Relaxed point defects in LaBiOSe2 (P4/nmm)

Each is one defect in a periodic cell, named by the atoms that it adds and removes. Nearby atoms may have rearranged, and its site needn't be the most stable one. Unless it was free, the lattice is the bulk crystal's, which may come from another functional.

Cl in place of one O atom (Bi16ClLa16O15Se32, charge +1), loosely relaxed in HSE06:
80
Lattice="8.2456 8.2456 0 -8.2456 8.2456 0 0 0 14.6341" pbc="T T T"
O -1.004 9.273 0.048
O 7.192 9.274 0.047
O -3.084 11.337 0.004
La 1.028 5.143 1.191
La -3.09 5.161 1.189
La 1.073 9.273 1.22
La 5.113 9.273 1.219
La -3.089 13.386 1.19
La 1.029 13.406 1.189
La 0.768 1.027 1.388
La -2.826 9.276 1.39
Se -5.155 7.244 2.748
Se -5.158 11.3 2.749
Se -1.085 3.123 2.787
Se -0.976 7.177 2.789
Se 3.092 7.194 2.759
Se 7.159 7.175 2.783
Se -0.976 11.372 2.787
Se 3.094 11.352 2.758
Bi -1.049 3.089 5.424
Bi 3.082 3.085 5.368
Bi -5.164 7.213 5.365
Bi -1.029 7.209 5.426
Bi 3.083 7.206 5.382
Bi 7.196 7.208 5.421
Bi -1.028 11.335 5.426
Bi 3.083 11.337 5.381
Se -7.202 9.272 5.746
Se -3.069 9.272 5.738
Se 1.049 5.147 5.787
Se -3.073 5.152 5.786
Se 1.053 9.272 5.78
Se 5.171 9.271 5.781
Se -3.073 13.392 5.787
Se 1.051 13.398 5.787
Se -1.049 3.089 8.835
Se -1.05 7.213 8.84
Se 3.074 7.214 8.848
Se 7.197 7.213 8.838
Se -1.049 11.335 8.841
Se 3.073 11.334 8.845
Se 3.074 3.094 8.883
Se -5.173 7.21 8.885
Bi -3.081 5.138 9.201
Bi 1.04 5.161 9.2
Bi 1.037 9.273 9.247
Bi 5.169 9.273 9.246
Bi -3.081 13.407 9.206
Bi 1.039 13.384 9.204
Bi -7.2 9.274 9.26
Bi -3.087 9.273 9.261
Se -3.058 5.093 11.84
Se 0.995 5.203 11.839
Se 5.189 5.203 11.845
Se 0.996 13.34 11.844
Se -7.18 9.273 11.88
Se -3.126 9.271 11.88
Se 1.015 9.271 11.871
Se 5.175 9.274 11.87
La 3.083 3.352 13.247
La -5.153 6.945 13.243
La -1.022 3.092 13.441
La -1.041 7.209 13.442
La 3.093 7.253 13.411
La -1.042 11.336 13.442
La 3.092 11.292 13.411
La -1.02 15.454 13.44
O 1.034 3.096 14.627
O -1.03 5.149 14.633
O 3.092 5.178 14.585
O -3.087 7.204 14.63
O 1.036 7.216 14.633
O 5.15 7.218 14.632
Cl -5.151 9.27 14.632
O 3.093 9.273 14.633
O 1.036 11.329 14.632
O 5.15 11.329 14.631
O -1.031 13.395 14.632
O 3.092 13.367 14.584
O 1.026 15.45 14.63

Cl in place of one O atom (Bi16ClLa16O15Se32, atomic moments summing to 0.6 μB), relaxed in HSE06:
80
Lattice="8.2456 8.2456 0 -8.2456 8.2456 0 0 0 14.6341" pbc="T T T"
O 1.015 3.09 0
O -1.034 5.148 -0.001
Cl -5.157 9.269 0.002
O 3.088 9.269 0
O -1.035 13.392 0
O -1.012 9.27 0.053
O 7.186 9.269 0.054
La 1.022 5.135 1.192
La -3.097 5.156 1.194
La 1.067 9.27 1.224
La 5.105 9.269 1.227
La -3.097 13.381 1.194
La 1.022 13.403 1.193
La 0.763 1.025 1.396
La -2.836 9.267 1.393
Se -5.188 7.234 2.743
Se 3.059 7.184 2.746
Se -5.19 11.296 2.742
Se -1.114 3.117 2.783
Se -1 7.166 2.782
Se 7.132 7.173 2.779
Se 3.064 11.349 2.75
Se -0.998 11.371 2.779
Bi -1.144 3.082 5.432
Bi 2.996 3.076 5.367
Bi -5.251 7.214 5.367
Bi -1.107 7.208 5.43
Bi 2.998 7.2 5.38
Bi 7.105 7.207 5.428
Bi -1.105 11.329 5.428
Bi 2.998 11.335 5.383
Se -2.97 9.268 5.745
Se 1.129 5.13 5.797
Se -2.994 5.155 5.805
Se -7.123 9.27 5.762
Se 1.138 9.267 5.79
Se 5.235 9.268 5.805
Se -2.99 13.381 5.803
Se 1.13 13.407 5.802
Se -1.142 3.077 8.818
Se -1.124 7.206 8.818
Se 2.992 7.198 8.816
Se 7.109 7.209 8.818
Se -1.127 11.32 8.817
Se 2.986 11.329 8.82
Se 2.984 3.078 8.866
Se -5.258 7.209 8.869
Bi -3.005 5.134 9.195
Bi 1.122 5.145 9.193
Bi 1.121 9.266 9.239
Bi 5.23 9.268 9.245
Bi -3.002 13.394 9.196
Bi 1.118 13.382 9.196
Bi -7.126 9.27 9.27
Bi -2.998 9.268 9.255
Se -3.039 5.093 11.845
Se 1.012 5.202 11.842
Se 1.012 13.337 11.845
Se -3.038 13.443 11.846
Se -7.157 9.269 11.893
Se -3.093 9.269 11.878
Se 1.033 9.267 11.872
Se 5.194 9.269 11.879
La 3.095 3.345 13.239
La -5.151 6.948 13.24
La -1.022 3.085 13.44
La -1.042 7.205 13.438
La 3.091 7.25 13.407
La -1.043 11.333 13.438
La 3.09 11.289 13.406
La -1.022 15.451 13.441
O 3.089 5.168 14.581
O -3.091 7.201 14.632
O 1.03 7.214 14.629
O 5.142 7.212 14.632
O -3.092 11.339 14.628
O 1.031 11.325 14.629
O 5.142 11.326 14.632
O 3.09 13.369 14.581
O 1.017 15.445 14.631

Hf in place of one La atom (Bi32HfLa31O32Se64, charge +1), relaxed in r2SCAN+rVV10:
160
Lattice="-16.4913 0 0 0 -16.4913 0 -8.2456 -8.2456 14.6341" pbc="T T T"
O -13.579 -15.462 0.03
O -9.293 -15.461 0.026
O -5.14 -15.461 0.026
O -0.853 -15.461 0.031
O -15.462 -13.58 0.03
O -7.217 -13.406 0.013
O -9.295 -11.355 0.019
O -5.138 -11.355 0.018
O -15.462 -9.292 0.026
O -11.356 -9.295 0.019
O -7.216 -9.285 0.019
O -3.076 -9.293 0.019
O -13.407 -7.217 0.013
O -9.286 -7.215 0.019
O -5.144 -7.215 0.019
O -1.025 -7.216 0.013
O -15.462 -5.139 0.026
O -11.356 -5.137 0.018
O -7.217 -5.143 0.018
O -3.076 -5.136 0.02
O -9.295 -3.075 0.019
O -5.137 -3.075 0.02
O -7.217 -1.024 0.013
O -15.462 -0.853 0.03
Hf -15.461 -15.461 0.843
La -11.357 -15.461 1.232
La -7.216 -15.46 1.234
La -3.076 -15.459 1.231
La -15.463 -11.356 1.232
La -11.357 -11.357 1.22
La -3.075 -11.356 1.22
La -7.217 -11.344 1.228
La -15.461 -7.215 1.233
La -11.346 -7.215 1.227
La -7.215 -7.214 1.228
La -3.085 -7.214 1.228
La -15.46 -3.075 1.232
La -11.357 -3.074 1.22
La -7.216 -3.084 1.228
La -3.074 -3.073 1.223
Se -17.398 -17.397 2.691
Se -13.529 -17.392 2.69
Se -17.393 -13.528 2.69
Se -13.53 -13.528 2.69
Se -9.301 -17.513 2.759
Se -5.133 -17.51 2.756
Se -9.3 -13.406 2.757
Se -5.131 -13.402 2.757
Se -17.515 -9.299 2.759
Se -13.408 -9.299 2.757
Se -9.285 -9.281 2.755
Se -5.145 -9.283 2.753
Se -17.512 -5.131 2.756
Se -13.404 -5.128 2.757
Se -9.283 -5.143 2.753
Se -5.144 -5.142 2.755
Bi -17.504 -17.498 5.324
Bi -13.428 -17.5 5.325
Bi -17.505 -13.423 5.324
Bi -13.43 -13.425 5.324
Bi -9.291 -17.52 5.398
Bi -5.151 -17.519 5.396
Bi -9.29 -13.403 5.397
Bi -5.15 -13.403 5.396
Bi -17.524 -9.286 5.398
Bi -13.408 -9.286 5.396
Bi -9.289 -9.284 5.388
Bi -5.151 -9.284 5.385
Bi -17.524 -5.146 5.396
Bi -13.407 -5.145 5.397
Bi -9.289 -5.147 5.385
Bi -5.152 -5.148 5.388
Se -19.584 -19.572 5.804
Se -15.469 -19.572 5.823
Se -11.358 -19.571 5.807
Se -7.224 -19.578 5.833
Se -19.581 -15.46 5.823
Se -11.359 -15.462 5.824
Se -7.224 -15.461 5.823
Se -19.581 -11.35 5.807
Se -15.47 -11.351 5.825
Se -11.357 -11.349 5.806
Se -7.222 -11.344 5.83
Se -19.586 -7.216 5.83
Se -15.47 -7.215 5.823
Se -11.353 -7.215 5.834
Se -7.225 -7.215 5.812
Se -15.47 -15.461 5.912
Se -17.517 -17.519 8.807
Se -13.398 -17.519 8.809
Se -9.271 -17.522 8.82
Se -5.151 -17.521 8.819
Se -17.517 -13.4 8.806
Se -13.397 -13.4 8.806
Se -9.272 -13.397 8.82
Se -5.152 -13.397 8.82
Se -17.519 -9.273 8.821
Se -13.395 -9.274 8.82
Se -9.275 -9.277 8.818
Se -5.147 -9.278 8.816
Se -17.518 -5.153 8.819
Se -13.395 -5.154 8.82
Se -5.147 -5.15 8.819
Se -9.276 -5.149 8.816
Bi -19.574 -19.575 9.25
Bi -7.213 -19.586 9.25
Bi -19.575 -11.344 9.25
Bi -7.214 -11.334 9.25
Bi -19.585 -7.214 9.25
Bi -7.215 -7.214 9.202
Bi -15.46 -19.577 9.27
Bi -11.344 -19.575 9.251
Bi -19.577 -15.46 9.27
Bi -15.46 -15.46 9.292
Bi -11.343 -15.461 9.269
Bi -7.214 -15.46 9.261
Bi -15.461 -11.344 9.27
Bi -11.345 -11.346 9.251
Bi -15.459 -7.214 9.261
Bi -11.334 -7.215 9.251
Se -7.217 -7.216 11.849
Se -19.587 -19.586 11.89
Se -15.464 -19.587 11.903
Se -11.342 -19.585 11.891
Se -7.219 -19.592 11.9
Se -19.588 -15.464 11.903
Se -15.462 -15.461 11.922
Se -11.34 -15.463 11.903
Se -7.218 -15.464 11.898
Se -19.587 -11.342 11.89
Se -15.463 -11.34 11.903
Se -11.342 -11.342 11.891
Se -7.218 -11.335 11.9
Se -19.593 -7.219 11.9
Se -15.464 -7.218 11.898
Se -11.335 -7.218 11.9
La -17.523 -21.654 13.435
La -13.402 -21.653 13.435
La -21.638 -21.637 13.381
La -9.287 -21.637 13.381
La -21.655 -17.523 13.435
La -17.528 -17.527 13.445
La -13.396 -17.527 13.446
La -9.27 -17.521 13.435
La -21.654 -13.403 13.435
La -17.529 -13.395 13.444
La -13.395 -13.394 13.447
La -9.27 -13.401 13.436
La -21.638 -9.287 13.381
La -17.522 -9.269 13.435
La -13.401 -9.269 13.436
La -9.287 -9.287 13.382
O -19.625 -21.678 14.629
O -11.299 -21.678 14.628
O -21.679 -19.625 14.629
O -9.245 -19.624 14.628
O -21.678 -11.299 14.628
O -9.245 -11.298 14.63
O -19.625 -9.244 14.628
O -11.299 -9.244 14.63

Hf in place of one La atom (Bi16HfLa15O16Se32, charge +1), relaxed in HSE06:
80
Lattice="8.2456 8.2456 0 -8.2456 8.2456 0 0 0 14.6341" pbc="T T T"
O -0.845 1.026 0.04
O 1.036 2.913 0.027
O -3.069 3.07 0.005
O -1.012 5.127 0.004
O 3.076 5.127 0.005
O -5.17 5.171 0.005
O -3.115 7.228 0.003
O 1.03 7.203 0.028
O 5.177 7.231 0.006
O -7.209 7.387 0.027
O -5.319 9.273 0.017
O -1.037 9.273 0.027
O 3.102 9.273 0.032
O -3.115 11.317 0.003
O 1.03 11.342 0.029
O -1.011 13.419 0.005
Hf -7.194 9.273 0.821
La -3.094 5.148 1.209
La 1.028 5.139 1.229
La 5.152 5.151 1.209
La -3.103 9.272 1.224
La 1.028 9.271 1.237
La 5.163 9.272 1.234
La 1.028 13.404 1.229
Se -0.977 3.005 2.7
Se 2.927 2.952 2.682
Se -1.077 7.198 2.75
Se -5.316 7.344 2.681
Se 7.27 7.295 2.706
Se -1.079 11.343 2.75
Se 3.08 7.186 2.753
Se 3.081 11.353 2.753
Bi -1.11 3.079 5.313
Bi 2.982 3.062 5.301
Bi -5.262 7.238 5.301
Bi 7.137 7.223 5.318
Bi -1.127 7.207 5.377
Bi 3.01 7.206 5.382
Bi -1.127 11.34 5.377
Bi 3.01 11.34 5.382
Se -2.993 5.148 5.74
Se -2.991 13.402 5.744
Se 1.129 5.146 5.778
Se -2.996 9.275 5.776
Se 1.13 9.275 5.772
Se 5.262 9.275 5.775
Se 1.129 13.404 5.774
Se -7.123 9.277 5.853
Se -1.133 3.09 8.86
Se 2.994 3.092 8.854
Se -5.252 7.208 8.855
Se -1.134 7.213 8.874
Se 2.986 7.209 8.879
Se 7.111 7.21 8.865
Se -1.134 11.333 8.875
Se 2.988 11.336 8.88
Bi -7.122 9.272 9.246
Bi -3.002 5.149 9.265
Bi 1.125 5.142 9.278
Bi -3.01 9.272 9.275
Bi 1.122 9.272 9.28
Bi 5.255 9.272 9.281
Bi -3.003 13.397 9.266
Bi 1.124 13.404 9.277
Se -3.066 5.149 11.894
Se 1.055 5.146 11.912
Se -7.186 9.273 11.875
Se -3.071 9.272 11.909
Se 1.055 9.273 11.908
Se 5.188 9.273 11.916
Se -3.066 13.399 11.897
Se 1.055 13.401 11.912
La -1.04 3.1 13.405
La -5.132 7.192 13.394
La -1.019 7.219 13.446
La 3.086 7.222 13.449
La -1.019 11.326 13.446
La 3.087 11.324 13.449
La -5.132 11.354 13.393
La -1.039 15.446 13.406

Hf in place of one La atom (Bi16HfLa15O16Se32, atomic moments summing to 0.6 μB), relaxed in HSE06:
80
Lattice="8.2456 8.2456 0 -8.2456 8.2456 0 0 0 14.6341" pbc="T T T"
O -0.844 1.026 0.039
O 1.04 2.913 0.023
O -3.067 3.071 0.002
O -1.009 5.127 0.004
O 3.079 5.129 0.005
O -5.166 5.172 0.005
O -3.112 7.227 0
O 1.032 7.205 0.026
O 5.179 7.23 0.002
O -7.207 7.386 0.023
O -5.314 9.273 0.018
O -1.035 9.273 0.026
O 3.105 9.273 0.031
O -3.113 11.318 0.001
O 1.032 11.342 0.027
O -1.008 13.42 0.004
Hf -7.193 9.272 0.82
La -3.091 5.149 1.209
La 1.031 5.139 1.23
La -3.102 9.273 1.225
La 1.031 9.273 1.237
La 5.167 9.273 1.234
La -3.091 13.397 1.209
La 1.031 13.406 1.23
Se -0.968 2.999 2.697
Se 2.929 2.953 2.681
Se -1.08 7.196 2.749
Se -5.317 7.35 2.68
Se 7.275 7.299 2.702
Se -1.079 11.345 2.749
Se 3.082 7.189 2.754
Se 3.083 11.355 2.752
Bi -1.107 3.076 5.325
Bi 2.971 3.066 5.315
Bi -5.276 7.234 5.315
Bi 7.141 7.224 5.33
Bi -1.141 7.208 5.391
Bi 3.003 7.211 5.396
Bi -1.14 11.336 5.392
Bi 3.004 11.335 5.395
Se -2.991 13.4 5.749
Se -2.99 5.146 5.75
Se 1.133 5.153 5.784
Se -3.008 9.273 5.789
Se 1.137 9.272 5.781
Se 5.273 9.273 5.784
Se 1.133 13.391 5.784
Se -7.122 9.277 5.871
Se -1.139 3.092 8.835
Se 2.977 3.1 8.832
Se -5.269 7.202 8.828
Se -1.152 7.215 8.843
Se 7.108 7.211 8.831
Se -1.151 11.329 8.845
Se 2.98 7.216 8.851
Se 2.98 11.331 8.851
Bi -3.001 5.154 9.242
Bi -7.12 9.273 9.223
Bi -3.001 13.395 9.241
Bi 1.125 5.146 9.259
Bi -3.019 9.272 9.254
Bi 1.124 9.271 9.258
Bi 5.269 9.273 9.259
Bi 1.123 13.404 9.257
Se -3.063 5.15 11.886
Se 1.059 5.145 11.907
Se -7.185 9.274 11.868
Se -3.067 9.276 11.904
Se 1.062 9.276 11.899
Se 5.195 9.276 11.908
Se -3.062 13.397 11.886
Se 1.059 13.4 11.906
La -1.038 3.101 13.401
La -5.129 7.192 13.389
La -1.016 7.22 13.443
La 3.089 7.222 13.446
La -1.017 11.327 13.445
La 3.089 11.325 13.447
La -5.129 11.354 13.39
La -1.038 15.445 13.4

F in place of one O atom (Bi32FLa32O31Se64, charge +1), relaxed in r2SCAN+rVV10:
160
Lattice="-16.4913 0 0 0 -16.4913 0 -8.2456 -8.2456 14.6341" pbc="T T T"
F -13.398 -15.463 0.001
O -9.277 -15.463 0.025
O -1.028 -15.463 0.027
O -15.417 -13.443 -0.001
O -11.375 -13.443 0.003
O -7.218 -13.403 -0.001
O -3.088 -13.404 -0.001
O -9.289 -11.353 0.001
O -1.015 -11.354 0.001
O -5.153 -11.343 0.001
O -15.457 -9.282 0.003
O -11.34 -9.281 0.003
O -7.218 -9.282 0
O -3.088 -9.282 0
O -13.399 -7.216 0.003
O -9.278 -7.216 -0.001
O -5.152 -7.217 0.001
O -1.026 -7.217 0
O -15.458 -5.152 0.003
O -11.341 -5.15 0.001
O -7.219 -5.151 0.001
O -3.088 -5.151 0.001
O -9.29 -3.08 0.002
O -5.154 -3.091 0.002
O -1.016 -3.08 0.001
O -15.42 -0.993 0.002
O -11.378 -0.994 0
O -7.219 -1.029 0
La -7.193 -15.461 1.219
La -3.114 -15.463 1.218
La -15.458 -11.34 1.214
La -11.338 -11.34 1.214
La -7.213 -11.34 1.212
La -3.092 -11.34 1.212
La -15.462 -7.217 1.219
La -11.335 -7.214 1.216
La -7.215 -7.216 1.211
La -3.091 -7.216 1.211
La -15.459 -3.094 1.215
La -11.338 -3.094 1.215
La -7.214 -3.093 1.214
La -3.093 -3.092 1.212
La -15.562 -15.464 1.276
La -11.233 -15.464 1.276
Se -13.397 -17.495 2.726
Se -13.397 -13.432 2.721
Se -17.519 -9.278 2.75
Se -13.396 -9.283 2.746
Se -9.275 -9.276 2.749
Se -17.519 -5.148 2.748
Se -13.397 -5.146 2.747
Se -17.529 -17.522 2.758
Se -9.269 -17.518 2.757
Se -5.151 -17.522 2.753
Se -17.524 -13.399 2.757
Se -9.267 -13.395 2.758
Se -5.15 -13.398 2.753
Se -5.151 -9.274 2.752
Se -9.274 -5.151 2.75
Se -5.151 -5.155 2.752
Bi -17.526 -17.529 5.405
Bi -13.401 -17.526 5.371
Bi -9.277 -17.53 5.404
Bi -5.155 -17.53 5.388
Bi -17.526 -13.396 5.404
Bi -13.401 -13.401 5.368
Bi -9.276 -13.397 5.405
Bi -5.155 -13.395 5.388
Bi -17.521 -9.28 5.38
Bi -13.401 -9.279 5.38
Bi -9.28 -9.281 5.38
Bi -5.156 -9.275 5.379
Bi -17.524 -5.155 5.379
Bi -13.401 -5.156 5.381
Bi -9.279 -5.155 5.381
Bi -5.156 -5.16 5.38
Se -19.588 -19.585 5.828
Se -15.463 -19.585 5.823
Se -11.344 -19.585 5.821
Se -7.219 -19.585 5.832
Se -19.587 -15.461 5.824
Se -15.464 -15.463 5.814
Se -11.342 -15.463 5.812
Se -7.219 -15.464 5.824
Se -19.587 -11.339 5.828
Se -15.461 -11.343 5.82
Se -11.344 -11.342 5.821
Se -7.22 -11.34 5.827
Se -19.59 -7.218 5.836
Se -15.464 -7.217 5.825
Se -11.342 -7.217 5.825
Se -7.218 -7.218 5.837
Se -17.514 -17.523 8.806
Se -13.391 -17.521 8.8
Se -9.271 -17.524 8.807
Se -5.148 -17.524 8.811
Se -17.516 -13.4 8.806
Se -13.392 -13.401 8.801
Se -9.269 -13.399 8.809
Se -5.147 -13.401 8.813
Se -17.516 -9.275 8.814
Se -13.393 -9.277 8.811
Se -9.269 -9.275 8.815
Se -5.147 -9.277 8.822
Se -17.517 -5.156 8.811
Se -13.392 -5.155 8.811
Se -9.268 -5.157 8.816
Se -5.146 -5.154 8.821
Bi -19.573 -19.581 9.231
Bi -7.216 -19.583 9.233
Bi -19.574 -15.462 9.247
Bi -7.217 -15.463 9.247
Bi -19.575 -11.34 9.231
Bi -7.216 -11.341 9.231
Bi -15.458 -19.585 9.256
Bi -11.332 -19.586 9.254
Bi -15.452 -15.461 9.256
Bi -11.337 -15.462 9.257
Bi -15.458 -11.338 9.254
Bi -11.332 -11.337 9.254
Bi -19.578 -7.216 9.264
Bi -15.457 -7.215 9.255
Bi -11.333 -7.216 9.255
Bi -7.212 -7.216 9.268
Se -19.583 -19.58 11.878
Se -15.466 -19.589 11.887
Se -11.337 -19.587 11.885
Se -7.214 -19.583 11.879
Se -19.584 -15.464 11.882
Se -15.46 -15.463 11.884
Se -11.34 -15.463 11.884
Se -7.219 -15.467 11.882
Se -7.221 -11.351 11.877
Se -19.588 -11.345 11.878
Se -15.464 -11.342 11.886
Se -11.337 -11.341 11.886
Se -19.612 -7.22 11.91
Se -15.468 -7.22 11.889
Se -11.33 -7.22 11.889
Se -7.184 -7.219 11.914
La -17.522 -21.648 13.421
La -13.399 -21.645 13.417
La -9.276 -21.649 13.422
La -21.641 -21.545 13.361
La -21.644 -17.503 13.418
La -17.523 -17.523 13.423
La -13.399 -17.524 13.424
La -9.275 -17.523 13.423
La -21.646 -13.422 13.415
La -17.523 -13.402 13.423
La -13.399 -13.401 13.425
La -9.275 -13.402 13.423
La -21.644 -9.383 13.361
La -17.522 -9.278 13.421
La -13.402 -9.282 13.417
La -9.275 -9.277 13.422
O -13.399 -23.709 14.631
O -21.644 -19.587 14.611
O -21.644 -11.339 14.611
O -11.335 -9.275 14.632

F in place of one O atom (Bi16FLa16O15Se32, charge +1), loosely relaxed in HSE06:
80
Lattice="8.2456 8.2456 0 -8.2456 8.2456 0 0 0 14.6341" pbc="T T T"
O -1.027 9.272 0.02
O 7.213 9.272 0.02
O -3.126 11.297 0
La -3.092 5.147 1.202
La 1.031 5.154 1.201
La 5.154 5.153 1.203
La 1.049 9.272 1.214
La 5.134 9.271 1.215
La 1.029 13.393 1.202
La 0.919 1.026 1.264
La -2.98 9.271 1.265
Se -5.155 7.244 2.727
Se -5.158 11.298 2.728
Se -1.039 3.09 2.759
Se -1.022 7.209 2.762
Se 3.089 7.2 2.755
Se 7.206 7.209 2.761
Se -1.02 11.334 2.762
Se 3.091 11.345 2.752
Bi -1.046 3.094 5.39
Bi 3.085 3.084 5.363
Bi -5.16 7.212 5.359
Bi -1.037 7.203 5.39
Bi 3.085 7.201 5.376
Bi 7.199 7.203 5.389
Bi -1.037 11.34 5.393
Bi 3.085 11.341 5.377
Se 1.048 5.148 5.78
Se -3.076 5.15 5.781
Se -7.196 9.272 5.767
Se -3.077 9.272 5.77
Se 1.048 9.271 5.773
Se 5.17 9.272 5.776
Se -3.076 13.394 5.784
Se 1.049 13.397 5.78
Se -1.046 3.093 8.851
Se 3.077 3.09 8.858
Se -5.17 7.218 8.856
Se -1.047 7.216 8.854
Se 3.076 7.216 8.855
Se 7.2 7.218 8.852
Se -1.047 11.337 8.852
Se 3.076 11.339 8.853
Bi -3.079 5.145 9.236
Bi 1.041 5.153 9.236
Bi -3.078 13.399 9.239
Bi 1.039 13.39 9.237
Bi -7.196 9.277 9.267
Bi -3.089 9.276 9.269
Bi 1.038 9.277 9.252
Bi 5.169 9.277 9.253
Se -3.088 5.139 11.865
Se 1.027 5.158 11.866
Se 5.159 5.158 11.866
Se -7.18 9.272 11.898
Se -3.123 9.273 11.899
Se 1.018 9.271 11.875
Se 5.169 9.276 11.875
Se 1.028 13.386 11.864
La -1.034 3.089 13.429
La 3.089 3.199 13.365
La -5.152 7.098 13.364
La -1.029 7.21 13.428
La 3.093 7.229 13.415
La -1.029 11.335 13.427
La 3.092 11.315 13.413
La -1.033 15.454 13.428
O 1.071 3.051 14.628
O -1.031 5.149 14.632
O 3.092 5.153 14.612
O -7.179 7.245 14.63
O -3.128 7.246 14.63
O 1.031 7.21 14.631
O 5.153 7.212 14.631
F -5.154 9.274 14.63
O 3.092 9.273 14.631
O 1.031 11.333 14.631
O 5.154 11.333 14.632
O -1.031 13.394 14.632
O 3.093 13.391 14.609

F in place of one O atom (Bi16FLa16O15Se32, atomic moments summing to 0.6 μB), relaxed in HSE06:
80
Lattice="8.2456 8.2456 0 -8.2456 8.2456 0 0 0 14.6341" pbc="T T T"
O -1.029 9.275 0.019
O 7.214 9.275 0.018
La -3.094 5.15 1.196
La 1.03 5.151 1.195
La 5.151 5.152 1.196
La 1.048 9.273 1.209
La 5.132 9.274 1.21
La 1.03 13.396 1.196
La 0.919 1.028 1.262
La -2.985 9.273 1.26
Se -1.068 3.092 2.747
Se -5.179 7.24 2.719
Se 3.063 7.197 2.741
Se 7.176 7.205 2.746
Se -5.181 11.305 2.719
Se -1.044 11.342 2.747
Se 3.067 11.347 2.741
Se -1.045 7.202 2.751
Bi -1.121 3.081 5.39
Bi 3.004 3.079 5.359
Bi -5.24 7.217 5.359
Bi -1.122 7.207 5.394
Bi 2.997 7.209 5.376
Bi 7.125 7.213 5.389
Bi -1.121 11.335 5.39
Bi 2.999 11.332 5.376
Se -2.983 5.141 5.789
Se 1.139 5.145 5.785
Se -7.097 9.27 5.79
Se -2.985 9.272 5.788
Se 1.132 9.271 5.786
Se 5.264 9.27 5.79
Se -2.984 13.398 5.788
Se 1.14 13.395 5.784
Se -1.127 3.085 8.834
Se 2.991 3.093 8.833
Se -5.257 7.203 8.831
Se -1.145 7.207 8.837
Se 2.984 7.217 8.835
Se 7.118 7.214 8.835
Se -1.144 11.332 8.836
Se 2.982 11.325 8.831
Bi -3 5.143 9.228
Bi 1.127 5.156 9.225
Bi 1.115 9.271 9.241
Bi 5.253 9.274 9.242
Bi -2.999 13.4 9.228
Bi 1.126 13.388 9.225
Bi -7.105 9.274 9.263
Bi -3.013 9.271 9.258
Se -3.059 5.141 11.872
Se 1.049 5.163 11.868
Se -7.154 9.277 11.904
Se -3.092 9.273 11.899
Se 1.043 9.275 11.877
Se 5.198 9.277 11.878
Se -3.057 13.408 11.871
Se 1.048 13.385 11.868
La -1.028 3.09 13.422
La 3.096 3.2 13.354
La -5.151 7.103 13.356
La -1.027 7.213 13.422
La 3.095 7.232 13.407
La -1.027 11.335 13.422
La 3.095 11.316 13.408
La -1.029 15.459 13.422
O 1.064 3.057 14.624
O -1.03 5.152 14.628
O 3.094 5.155 14.602
O -7.18 7.249 14.624
O -3.127 7.247 14.626
O 1.029 7.213 14.624
O 5.154 7.213 14.625
F -5.152 9.274 14.629
O 3.093 9.274 14.627
O -3.129 11.301 14.625
O 1.03 11.336 14.625
O 5.152 11.335 14.626
O -1.029 13.397 14.628
O 3.093 13.395 14.602

Mo in place of one Bi atom (Bi15La16MoO16Se32, charge +3), loosely relaxed in r2SCAN+rVV10:
80
Lattice="8.2456 8.2456 0 -8.2456 8.2456 0 0 0 14.6341" pbc="T T T"
O -1.067 5.145 0.013
O 3.068 5.149 0.018
O -3.118 7.21 0.02
O 1.002 7.206 0.005
O 5.128 7.206 0.014
O -1.063 9.275 0.007
O 3.066 9.275 0.006
O -3.117 11.34 0.02
O 1.001 11.344 0.004
O 5.127 11.344 0.013
O -1.067 13.405 0.012
O 3.067 13.401 0.017
La 1.004 1.029 1.195
La 1.004 5.151 1.232
La -3.118 9.275 1.238
La 1.001 9.275 1.233
La 5.121 9.275 1.228
La 1.003 13.399 1.232
La 5.125 5.149 1.254
La -3.122 5.155 1.253
Se 3.066 7.209 2.749
Se 3.068 11.339 2.747
Se -1.041 3.066 2.771
Se 3.03 3.056 2.763
Se -5.214 7.24 2.764
Se -1.058 7.206 2.753
Se 7.207 7.241 2.77
Se -1.055 11.343 2.753
Bi -1.034 3.093 5.391
Bi -5.114 7.19 5.392
Bi -1.017 7.223 5.373
Bi 3.076 7.226 5.369
Bi 7.211 7.218 5.39
Bi -1.018 11.335 5.373
Bi 3.077 11.331 5.367
Bi -5.118 11.365 5.39
Se -3.003 9.282 5.837
Se -2.977 5.117 5.888
Se 1.125 5.155 5.866
Se 1.106 9.283 5.855
Se 5.256 9.28 5.88
Se -2.98 13.442 5.879
Se 1.125 13.407 5.86
Se -7.033 9.278 6.274
Se 2.963 2.98 8.727
Se -5.285 7.33 8.725
Se -0.716 2.799 8.788
Se -1.049 7.196 8.832
Se 3.096 7.221 8.823
Se 3.094 11.333 8.823
Se -1.049 11.356 8.835
Se -0.717 15.759 8.785
Mo 0.942 1.032 9.036
Bi 4.994 5.031 9.248
Bi -3.253 5.276 9.248
Bi -3.13 9.276 9.248
Bi 0.969 5.14 9.266
Bi 0.941 9.275 9.266
Bi 5.008 9.278 9.273
Bi 0.969 13.415 9.26
Se -7.013 9.278 11.345
Se -3.136 5.153 11.844
Se 5.109 5.155 11.845
Se 0.989 5.076 11.873
Se -3.159 9.275 11.859
Se 0.997 9.271 11.884
Se 5.173 9.277 11.87
Se 0.993 13.482 11.866
La -1.059 7.218 13.45
La -1.059 11.333 13.449
La -1.083 3.115 13.459
La 3.09 3.11 13.46
La -5.155 7.195 13.46
La 3.059 7.214 13.452
La 7.163 7.19 13.458
La 3.057 11.337 13.452
O 0.999 3.081 14.598
O -5.184 9.275 14.601
O 7.192 9.276 14.591
O 0.999 15.469 14.598
